Relaxed point defects in CaTaN2 (Pnma)

Each is one defect in a periodic cell, named by the atoms that it adds and removes. Nearby atoms may have rearranged, and its site needn't be the most stable one. Unless it was free, the lattice is the bulk crystal's, which may come from another functional.

One interstitial He atom (Ca16HeN32Ta16), relaxed in r2SCAN with the lattice free:
65
Lattice="5.7243 6.6596 0.0084 5.7084 0 -10.7854 -22.8655 0 21.5539" pbc="T T T"
Ca 3.35 0.827 -6.884
N 1.251 0.814 -5.601
N 4.491 2.481 -5.164
Ta -0.536 0.817 -4.161
Ta 5.23 4.152 -4.148
Ca 2.351 2.387 -3.884
N -1.955 0.833 -2.74
N 0.901 0.809 -2.658
N 0.93 4.152 -2.731
N 3.803 4.152 -2.703
Ca -0.497 2.494 -1.498
Ca 5.229 5.817 -1.474
Ta 2.354 4.152 -1.255
Ta -3.395 0.831 -1.233
N 1.623 2.489 -0.238
N 1.623 5.815 -0.238
N -1.631 0.825 0.208
N -1.619 4.152 0.193
Ta -2.333 2.491 1.211
Ta 3.376 5.818 1.217
Ca -5.234 0.808 1.453
Ca 0.499 4.152 1.466
N -0.913 2.498 2.648
N -0.913 5.806 2.648
N -3.774 2.466 2.704
N 1.954 5.814 2.723
Ca -2.368 4.152 3.849
Ca -8.083 0.817 3.893
Ta -5.219 2.42 4.107
Ta 0.53 5.826 4.155
N -4.701 4.152 4.982
N -10.182 0.83 5.176
N -6.951 2.477 5.597
N -1.217 5.823 5.621
He -2.858 4.152 5.963
Ta -11.969 0.827 6.616
Ta -6.248 4.152 6.607
Ca -9.074 2.493 6.857
Ca -3.358 5.917 6.901
N -13.388 0.812 8.036
N -7.658 4.152 8.033
N -10.532 0.835 8.119
N -10.508 4.152 8.107
Ca -11.928 2.486 9.294
Ca -6.205 5.81 9.288
Ta -14.827 0.813 9.544
Ta -9.093 4.152 9.544
N -9.812 2.494 10.558
N -9.812 5.81 10.558
N -13.064 0.819 10.985
N -13.071 4.152 11.001
Ta -13.781 2.486 11.985
Ta -8.041 5.813 11.996
Ca -16.666 0.836 12.229
Ca -10.931 4.152 12.247
N -12.348 2.463 13.419
N -12.348 5.841 13.419
N -15.203 2.49 13.492
N -9.482 5.838 13.49
Ca -13.807 4.152 14.676
Ta -16.627 2.478 14.923
Ta -10.927 5.883 14.892
N -15.916 4.152 15.932
N -12.66 5.827 16.382
Ca -14.782 5.811 17.642
